Relaxed structures from a DFT study of Te on Si's site at the Frank partial of interstitial type in Si (Fd-3m)

They can include metastable forms and reference structures, such as a clean host or a free molecule. Learned potentials proposed many of the starting structures, and made any amorphous part.

The defect in the dipole's cell (Si623Te, charge -2), relaxed in r2SCAN:
624
Lattice="20.0514 -20.3168 -0.0005 20.2121 20.3168 -0.0013 0 0 15.3992" pbc="T T T"
Si 25.355 -12.387 0.018
Si 18.631 -9.753 0.021
Si 14.093 -9.149 0.01
Si 20.881 -9.011 0.036
Si 14.125 -6.757 0.044
Si 25.561 6.762 0.033
Si 18.808 9.022 0.034
Si 25.597 9.154 0
Si 21.06 9.764 0.014
Si 14.342 12.406 0.018
Si 25.369 -10.042 0.05
Si 27.656 -9.508 0.09
Si 27.651 -7.125 0.095
Si 20.906 -6.661 0.07
Si 29.916 -6.521 0.1
Si 23.184 -5.978 0.083
Si 16.356 -5.888 0.064
Si 29.921 -4.108 0.125
Si 23.228 -3.604 0.115
Si 16.377 -3.509 0.111
Si 25.512 -2.9 0.131
Si 11.805 -2.801 0.119
Si 18.65 -2.735 0.115
Si 21.028 2.744 0.11
Si 27.865 2.786 0.083
Si 23.304 3.516 0.096
Si 16.45 3.612 0.128
Si 23.328 5.895 0.055
Si 16.497 5.987 0.09
Si 9.775 6.569 0.124
Si 18.777 6.671 0.069
Si 12.039 7.153 0.11
Si 12.037 9.536 0.09
Si 14.324 10.063 0.052
Si 25.476 -0.488 0.201
Si 18.699 -0.364 0.176
Si 20.968 0.373 0.165
Si 14.165 2.904 0.159
Si 9.757 4.173 0.173
Si 27.722 0.255 0.274
Si 14.176 0.485 0.273
Si 11.92 -0.287 0.421
Si 8.313 -1.343 1.479
Si 6.027 -1.141 1.609
Si 5.965 1.121 1.667
Si 33.91 1.167 1.724
Si 22.107 18.344 1.745
Si 19.773 -19.144 1.774
Si 6.411 -4.782 1.845
Si 8.524 -3.64 1.845
Si 35.913 -1.954 1.79
Si 33.823 -1.091 1.771
Si 31.701 1.522 1.826
Si 3.857 1.954 1.754
Si 37.843 1.989 1.772
Si 22.152 16 1.841
Si 19.961 19.159 1.77
Si 24.117 -16.06 1.877
Si 17.556 -15.984 1.858
Si 19.753 -15.198 1.868
Si 13.07 -13.168 1.887
Si 26.44 -13.247 1.942
Si 19.745 -12.865 1.906
Si 15.253 -12.206 1.903
Si 21.981 -12.14 1.922
Si 15.255 -9.85 1.933
Si 10.795 -9.567 1.898
Si 17.486 -9.007 1.949
Si 10.869 -7.196 1.891
Si 33.343 -4.732 1.911
Si 35.643 -4.249 1.881
Si 31.193 3.754 1.899
Si 6.362 4.743 1.9
Si 33.314 4.831 1.867
Si 28.817 7.2 1.894
Si 22.209 9.022 1.941
Si 28.895 9.572 1.893
Si 24.442 9.869 1.922
Si 17.718 12.157 1.919
Si 24.456 12.229 1.888
Si 19.956 12.879 1.898
Si 26.641 13.206 1.87
Si 13.257 13.261 1.945
Si 19.955 15.212 1.86
Si 28.738 -10.431 2.018
Si 22.002 -9.804 1.958
Si 24.279 -9.177 1.977
Si 30.998 -7.471 2.015
Si 24.303 -6.813 2.004
Si 17.507 -6.646 1.985
Si 26.585 -6.191 2.024
Si 12.972 -6.012 1.972
Si 19.768 -5.879 1.999
Si 12.974 -3.582 2.033
Si 19.803 -3.516 2.035
Si 22.089 -2.791 2.044
Si 15.225 -2.723 2.043
Si 24.457 2.728 2.026
Si 19.879 3.529 2.033
Si 26.712 3.58 2.008
Si 19.918 5.892 1.996
Si 26.715 6.012 1.958
Si 13.107 6.217 2.037
Si 22.182 6.659 1.977
Si 15.388 6.834 2.012
Si 8.693 7.506 2.034
Si 15.414 9.197 1.979
Si 17.692 9.821 1.956
Si 10.952 10.462 2.014
Si 26.623 -3.783 2.052
Si 28.9 -3.119 2.1
Si 22.113 -0.416 2.093
Si 24.379 0.335 2.125
Si 17.564 0.429 2.109
Si 17.593 2.804 2.055
Si 10.791 3.163 2.132
Si 13.069 3.81 2.075
Si 15.303 -0.33 2.169
Si 28.826 -0.673 2.305
Si 10.88 0.726 2.42
Si 8.836 -0.069 3.34
Si 30.86 0.086 3.408
Si 5.053 -1.937 3.557
Si 32.542 -1.571 3.631
Si 7.164 1.595 3.587
Si 20.778 -18.342 3.708
Si 2.899 -1.164 3.663
Si 36.895 -1.139 3.715
Si 2.862 1.151 3.681
Si 36.911 1.176 3.724
Si 34.785 1.975 3.674
Si 18.971 18.349 3.711
Si 20.83 -15.997 3.79
Si 23.047 -15.26 3.805
Si 16.466 -15.209 3.791
Si 16.419 -12.887 3.825
Si 23.074 -12.945 3.844
Si 18.635 -12.089 3.836
Si 11.941 -10.22 3.827
Si 9.718 -6.543 3.805
Si 5.207 -4.228 3.761
Si 9.748 -4.157 3.792
Si 32.252 -3.862 3.824
Si 7.445 3.883 3.821
Si 29.928 4.196 3.827
Si 34.51 4.257 3.786
Si 29.962 6.572 3.822
Si 32.094 7.736 3.812
Si 25.597 9.154 3.849
Si 27.75 10.23 3.82
Si 21.069 12.106 3.827
Si 27.811 12.593 3.799
Si 23.287 12.907 3.809
Si 16.626 12.958 3.844
Si 23.249 15.231 3.771
Si 16.661 15.272 3.809
Si 18.882 16.007 3.785
Si 25.354 -12.387 3.868
Si 25.369 -10.043 3.9
Si 18.636 -9.748 3.871
Si 27.654 -9.511 3.939
Si 14.094 -9.146 3.861
Si 20.887 -9.005 3.886
Si 27.652 -7.128 3.947
Si 14.125 -6.755 3.895
Si 20.913 -6.654 3.919
Si 23.193 -5.968 3.933
Si 16.357 -5.887 3.914
Si 27.883 2.815 3.947
Si 23.307 3.517 3.945
Si 23.33 5.896 3.904
Si 16.496 5.987 3.939
Si 18.776 6.672 3.917
Si 25.563 6.761 3.881
Si 18.807 9.023 3.883
Si 12.037 9.538 3.937
Si 21.06 9.765 3.863
Si 14.325 10.061 3.903
Si 14.344 12.404 3.871
Si 29.916 -6.541 3.957
Si 29.933 -4.142 3.991
Si 23.237 -3.594 3.966
Si 16.377 -3.509 3.961
Si 25.524 -2.884 3.986
Si 11.804 -2.801 3.968
Si 18.651 -2.734 3.964
Si 18.702 -0.363 4.024
Si 20.974 0.373 4.011
Si 21.03 2.745 3.959
Si 14.164 2.904 4.008
Si 16.449 3.612 3.977
Si 9.757 4.172 4.022
Si 9.775 6.569 3.974
Si 12.039 7.154 3.958
Si 25.519 -0.466 4.077
Si 14.172 0.485 4.12
Si 27.789 0.3 4.198
Si 11.918 -0.287 4.269
Si 8.316 -1.344 5.328
Si 31.405 1.357 5.378
Si 6.029 -1.141 5.459
Si 5.966 1.121 5.519
Si 33.693 1.156 5.503
Si 19.796 -19.147 5.646
Si 35.859 -1.943 5.62
Si 33.751 -1.105 5.554
Si 3.858 1.954 5.607
Si 22.115 18.341 5.603
Si 19.972 19.157 5.633
Si 24.118 -16.061 5.727
Si 17.56 -15.984 5.712
Si 19.754 -15.196 5.721
Si 13.054 -13.195 5.734
Si 10.868 -7.193 5.742
Si 6.412 -4.783 5.694
Si 35.635 -4.243 5.728
Si 8.525 -3.641 5.695
Si 37.873 1.99 5.657
Si 31.171 3.656 5.712
Si 6.362 4.742 5.75
Si 33.287 4.794 5.713
Si 24.456 12.23 5.737
Si 26.642 13.205 5.72
Si 19.957 15.21 5.714
Si 22.154 15.998 5.694
Si 26.44 -13.248 5.792
Si 19.746 -12.864 5.758
Si 15.24 -12.219 5.751
Si 21.983 -12.14 5.773
Si 15.25 -9.86 5.782
Si 22.002 -9.804 5.808
Si 10.794 -9.564 5.751
Si 24.279 -9.178 5.827
Si 17.482 -9.012 5.799
Si 17.505 -6.649 5.834
Si 12.971 -6.011 5.823
Si 19.767 -5.881 5.847
Si 33.336 -4.724 5.752
Si 19.917 5.893 5.844
Si 26.714 6.021 5.813
Si 22.18 6.661 5.825
Si 28.815 7.213 5.755
Si 22.208 9.023 5.79
Si 15.414 9.196 5.829
Si 28.892 9.581 5.751
Si 17.692 9.82 5.807
Si 24.441 9.87 5.771
Si 17.718 12.155 5.771
Si 19.957 12.878 5.75
Si 13.254 13.266 5.792
Si 28.738 -10.433 5.867
Si 30.999 -7.483 5.869
Si 24.301 -6.815 5.855
Si 26.582 -6.196 5.875
Si 26.619 -3.788 5.904
Si 12.972 -3.581 5.883
Si 19.802 -3.517 5.883
Si 22.088 -2.791 5.893
Si 15.224 -2.723 5.892
Si 22.112 -0.416 5.939
Si 24.456 2.733 5.877
Si 17.59 2.804 5.902
Si 19.877 3.53 5.879
Si 26.711 3.591 5.864
Si 13.069 3.81 5.923
Si 13.107 6.217 5.886
Si 15.388 6.833 5.862
Si 8.692 7.504 5.883
Si 10.953 10.454 5.866
Si 28.9 -3.14 5.952
Si 15.298 -0.33 6.015
Si 24.378 0.34 5.977
Si 17.556 0.429 5.951
Si 10.791 3.162 5.981
Si 28.826 -0.701 6.222
Si 10.882 0.725 6.27
Si 8.84 -0.071 7.19
Si 30.852 0.083 7.236
Si 5.062 -1.938 7.409
Si 7.169 1.594 7.436
Si 32.533 -1.578 7.462
Si 2.91 -1.165 7.515
Si 36.851 -1.14 7.548
Si 2.875 1.15 7.54
Si 36.808 1.174 7.538
Si 34.648 1.941 7.46
Si 20.794 -18.342 7.571
Si 20.832 -15.997 7.641
Si 16.45 -15.222 7.638
Si 5.21 -4.23 7.612
Si 9.749 -4.156 7.643
Si 34.49 4.235 7.63
Si 23.251 15.23 7.623
Si 18.874 16.01 7.633
Si 18.939 18.354 7.553
Si 23.048 -15.26 7.655
Si 16.407 -12.898 7.672
Si 23.073 -12.946 7.695
Si 25.354 -12.39 7.718
Si 18.625 -12.096 7.685
Si 11.94 -10.226 7.676
Si 25.366 -10.047 7.75
Si 18.63 -9.754 7.72
Si 14.092 -9.149 7.71
Si 20.881 -9.01 7.735
Si 14.124 -6.757 7.744
Si 9.719 -6.542 7.657
Si 32.247 -3.868 7.672
Si 7.446 3.883 7.67
Si 29.941 4.156 7.657
Si 29.971 6.545 7.664
Si 25.558 6.767 7.733
Si 32.091 7.728 7.659
Si 18.808 9.021 7.734
Si 25.595 9.158 7.7
Si 21.06 9.764 7.714
Si 27.747 10.235 7.676
Si 21.071 12.105 7.678
Si 14.341 12.407 7.718
Si 27.81 12.597 7.653
Si 23.288 12.906 7.66
Si 16.623 12.961 7.693
Si 16.654 15.275 7.656
Si 27.652 -9.516 7.788
Si 27.648 -7.136 7.797
Si 20.907 -6.66 7.769
Si 29.913 -6.553 7.807
Si 23.187 -5.974 7.783
Si 16.354 -5.889 7.763
Si 29.929 -4.158 7.842
Si 23.228 -3.599 7.815
Si 16.374 -3.51 7.809
Si 25.513 -2.891 7.836
Si 11.805 -2.801 7.818
Si 18.646 -2.736 7.811
Si 20.95 0.374 7.846
Si 21.023 2.745 7.806
Si 27.875 2.809 7.799
Si 23.298 3.521 7.793
Si 16.449 3.612 7.827
Si 23.325 5.899 7.753
Si 16.496 5.987 7.789
Si 9.776 6.568 7.823
Si 18.776 6.671 7.768
Si 12.04 7.151 7.808
Si 12.038 9.533 7.788
Si 14.324 10.063 7.752
Si 25.489 -0.472 7.933
Si 18.686 -0.364 7.864
Si 14.164 2.905 7.858
Si 9.758 4.171 7.872
Si 14.174 0.485 7.97
Si 11.92 -0.287 8.12
Si 27.749 0.295 8.061
Si 8.32 -1.343 9.181
Si 6.034 -1.141 9.311
Si 31.361 1.324 9.262
Si 33.724 -1.113 9.399
Si 5.978 1.121 9.371
Si 33.655 1.148 9.36
Si 22.107 18.343 9.445
Si 19.752 -19.146 9.477
Si 6.413 -4.782 9.547
Si 8.527 -3.641 9.546
Si 35.839 -1.941 9.47
Si 3.873 1.955 9.459
Si 37.813 1.983 9.47
Si 22.151 15.999 9.541
Si 19.961 19.158 9.468
Si 24.12 -16.06 9.577
Si 17.55 -15.99 9.556
Si 19.747 -15.202 9.568
Si 13.048 -13.203 9.582
Si 26.44 -13.249 9.642
Si 19.739 -12.87 9.606
Si 15.234 -12.225 9.6
Si 21.976 -12.145 9.622
Si 15.247 -9.864 9.632
Si 10.794 -9.568 9.6
Si 17.478 -9.016 9.648
Si 10.869 -7.196 9.592
Si 33.33 -4.727 9.602
Si 35.629 -4.244 9.577
Si 31.161 3.634 9.565
Si 6.364 4.742 9.6
Si 33.275 4.784 9.559
Si 28.82 7.194 9.597
Si 22.208 9.022 9.642
Si 28.896 9.568 9.597
Si 24.44 9.871 9.623
Si 17.717 12.156 9.619
Si 24.456 12.23 9.589
Si 19.956 12.879 9.599
Si 26.642 13.207 9.574
Si 13.251 13.263 9.641
Si 19.954 15.211 9.56
Si 28.736 -10.437 9.717
Si 21.996 -9.81 9.657
Si 24.273 -9.186 9.676
Si 30.997 -7.491 9.718
Si 24.292 -6.824 9.704
Si 17.5 -6.653 9.683
Si 26.573 -6.209 9.724
Si 12.972 -6.012 9.673
Si 19.761 -5.885 9.696
Si 12.973 -3.582 9.733
Si 19.794 -3.522 9.732
Si 22.075 -2.796 9.74
Si 15.225 -2.723 9.743
Si 24.439 2.73 9.722
Si 19.876 3.529 9.73
Si 26.694 3.592 9.707
Si 19.916 5.892 9.695
Si 26.709 6.02 9.66
Si 13.107 6.217 9.737
Si 22.18 6.66 9.677
Si 15.389 6.834 9.712
Si 8.693 7.502 9.733
Si 15.414 9.197 9.678
Si 17.692 9.821 9.656
Si 10.953 10.448 9.715
Si 26.602 -3.804 9.752
Si 28.88 -3.161 9.791
Si 22.065 -0.421 9.772
Si 24.307 0.338 9.803
Si 17.56 0.428 9.804
Si 17.59 2.804 9.753
Si 10.793 3.163 9.832
Si 13.07 3.81 9.774
Si 15.301 -0.33 9.867
Si 28.76 -0.723 10.052
Si 10.885 0.726 10.121
Si 8.844 -0.071 11.043
Si 30.773 0.026 11.121
Si 5.055 -1.936 11.256
Si 32.505 -1.587 11.31
Si 7.174 1.594 11.29
Si 34.64 1.944 11.301
Si 20.778 -18.343 11.396
Si 2.901 -1.164 11.36
Si 36.863 -1.14 11.383
Si 2.863 1.151 11.376
Si 36.802 1.174 11.385
Si 18.948 18.354 11.395
Si 20.828 -16 11.487
Si 23.045 -15.263 11.504
Si 16.449 -15.223 11.486
Si 16.405 -12.9 11.521
Si 23.07 -12.949 11.543
Si 18.622 -12.099 11.534
Si 11.941 -10.227 11.526
Si 9.719 -6.544 11.507
Si 5.207 -4.227 11.461
Si 9.75 -4.157 11.493
Si 32.236 -3.877 11.525
Si 7.447 3.884 11.521
Si 29.929 4.149 11.507
Si 34.488 4.238 11.474
Si 29.972 6.54 11.515
Si 32.089 7.727 11.509
Si 27.751 10.226 11.523
Si 21.069 12.106 11.527
Si 27.813 12.59 11.501
Si 23.287 12.907 11.51
Si 16.624 12.961 11.542
Si 23.249 15.231 11.471
Si 16.656 15.276 11.502
Si 18.875 16.01 11.481
Si 25.351 -12.393 11.567
Si 25.362 -10.051 11.6
Si 18.627 -9.757 11.569
Si 27.649 -9.522 11.637
Si 14.092 -9.15 11.559
Si 20.878 -9.015 11.585
Si 27.641 -7.145 11.647
Si 14.124 -6.758 11.594
Si 20.901 -6.665 11.618
Si 23.178 -5.982 11.631
Si 16.355 -5.89 11.613
Si 27.851 2.799 11.635
Si 23.298 3.518 11.645
Si 23.326 5.896 11.604
Si 16.496 5.987 11.64
Si 18.776 6.67 11.618
Si 25.558 6.765 11.583
Si 18.807 9.021 11.583
Si 25.596 9.156 11.55
Si 12.038 9.535 11.64
Si 21.059 9.764 11.564
Si 14.325 10.062 11.601
Si 14.342 12.405 11.565
Si 29.907 -6.562 11.652
Si 29.917 -4.171 11.682
Si 23.217 -3.608 11.662
Si 16.375 -3.511 11.66
Si 25.498 -2.903 11.683
Si 11.806 -2.801 11.669
Si 18.647 -2.736 11.663
Si 25.401 -0.486 11.737
Si 18.691 -0.365 11.721
Si 20.956 0.372 11.706
Si 21.023 2.744 11.658
Si 14.165 2.904 11.709
Si 16.45 3.611 11.677
Si 9.759 4.173 11.723
Si 9.776 6.569 11.674
Si 12.04 7.153 11.659
Si 27.609 0.285 11.822
Si 14.177 0.485 11.822
Si 11.922 -0.287 11.971
Si 8.317 -1.344 13.029
Si 31.399 1.371 13.028
Si 6.03 -1.14 13.158
Si 33.766 -1.094 13.196
Si 5.967 1.122 13.216
Si 33.679 1.164 13.229
Si 19.768 -19.146 13.317
Si 35.87 -1.941 13.311
Si 3.859 1.954 13.301
Si 37.836 1.985 13.304
Si 22.106 18.343 13.294
Si 19.96 19.158 13.316
Si 24.118 -16.061 13.426
Si 17.551 -15.989 13.404
Si 19.748 -15.202 13.417
Si 13.05 -13.198 13.432
Si 10.794 -9.568 13.448
Si 10.869 -7.197 13.441
Si 6.412 -4.782 13.394
Si 33.337 -4.732 13.445
Si 35.634 -4.242 13.424
Si 8.526 -3.641 13.395
Si 31.161 3.661 13.425
Si 6.362 4.742 13.449
Si 33.284 4.789 13.408
Si 28.82 7.191 13.447
Si 28.897 9.565 13.448
Si 24.456 12.23 13.438
Si 19.955 12.88 13.448
Si 26.641 13.206 13.42
Si 19.954 15.212 13.41
Si 22.151 16 13.391
Si 26.439 -13.248 13.492
Si 19.738 -12.871 13.454
Si 15.236 -12.223 13.45
Si 21.974 -12.149 13.471
Si 15.248 -9.862 13.481
Si 21.991 -9.816 13.507
Si 24.266 -9.193 13.526
Si 17.479 -9.014 13.498
Si 17.502 -6.652 13.534
Si 12.972 -6.012 13.522
Si 19.764 -5.884 13.547
Si 19.917 5.892 13.545
Si 26.711 6.015 13.509
Si 22.181 6.659 13.527
Si 22.209 9.022 13.491
Si 15.414 9.197 13.528
Si 17.692 9.82 13.506
Si 24.441 9.87 13.472
Si 17.717 12.156 13.468
Si 13.254 13.26 13.49
Si 28.737 -10.433 13.568
Si 30.997 -7.48 13.569
Si 24.28 -6.837 13.553
Si 26.557 -6.226 13.57
Si 26.59 -3.828 13.6
Si 12.974 -3.581 13.583
Si 19.798 -3.52 13.584
Si 28.842 -3.163 13.607
Si 22.081 -2.795 13.593
Si 15.226 -2.723 13.593
Si 22.086 -0.418 13.637
Si 24.446 2.726 13.573
Si 17.592 2.804 13.604
Si 19.878 3.528 13.582
Si 26.702 3.588 13.557
Si 13.07 3.81 13.625
Si 13.107 6.217 13.588
Si 15.389 6.834 13.562
Si 8.692 7.505 13.584
Si 10.952 10.455 13.567
Si 28.594 -0.762 13.687
Si 15.303 -0.33 13.719
Si 24.338 0.334 13.668
Si 17.563 0.428 13.658
Si 10.792 3.163 13.682
Si 10.882 0.726 13.971
Si 8.838 -0.069 14.89
Si 5.054 -1.937 15.105
Si 7.165 1.595 15.136
Si 34.704 1.966 15.148
Si 20.777 -18.342 15.248
Si 32.786 -1.651 15.199
Si 2.901 -1.164 15.209
Si 36.861 -1.134 15.242
Te 30.823 0.064 15.162
Si 2.862 1.151 15.226
Si 36.85 1.182 15.227
Si 18.947 18.356 15.247
Si 20.829 -15.998 15.337
Si 16.457 -15.217 15.336
Si 5.207 -4.228 15.31
Si 9.75 -4.157 15.342
Si 34.496 4.253 15.327
Si 27.811 12.594 15.349
Si 23.249 15.231 15.321
Si 18.877 16.012 15.331
Si 23.047 -15.26 15.354
Si 16.412 -12.893 15.371
Si 23.073 -12.945 15.393
Si 18.628 -12.094 15.384
Si 11.941 -10.227 15.374
Si 9.719 -6.543 15.355
Si 32.258 -3.89 15.379
Si 7.445 3.883 15.371
Si 29.928 4.137 15.37
Si 29.971 6.533 15.366
Si 32.092 7.725 15.361
Si 27.749 10.231 15.369
Si 21.07 12.106 15.376
Si 23.287 12.907 15.359
Si 16.625 12.961 15.39
Si 16.658 15.275 15.352
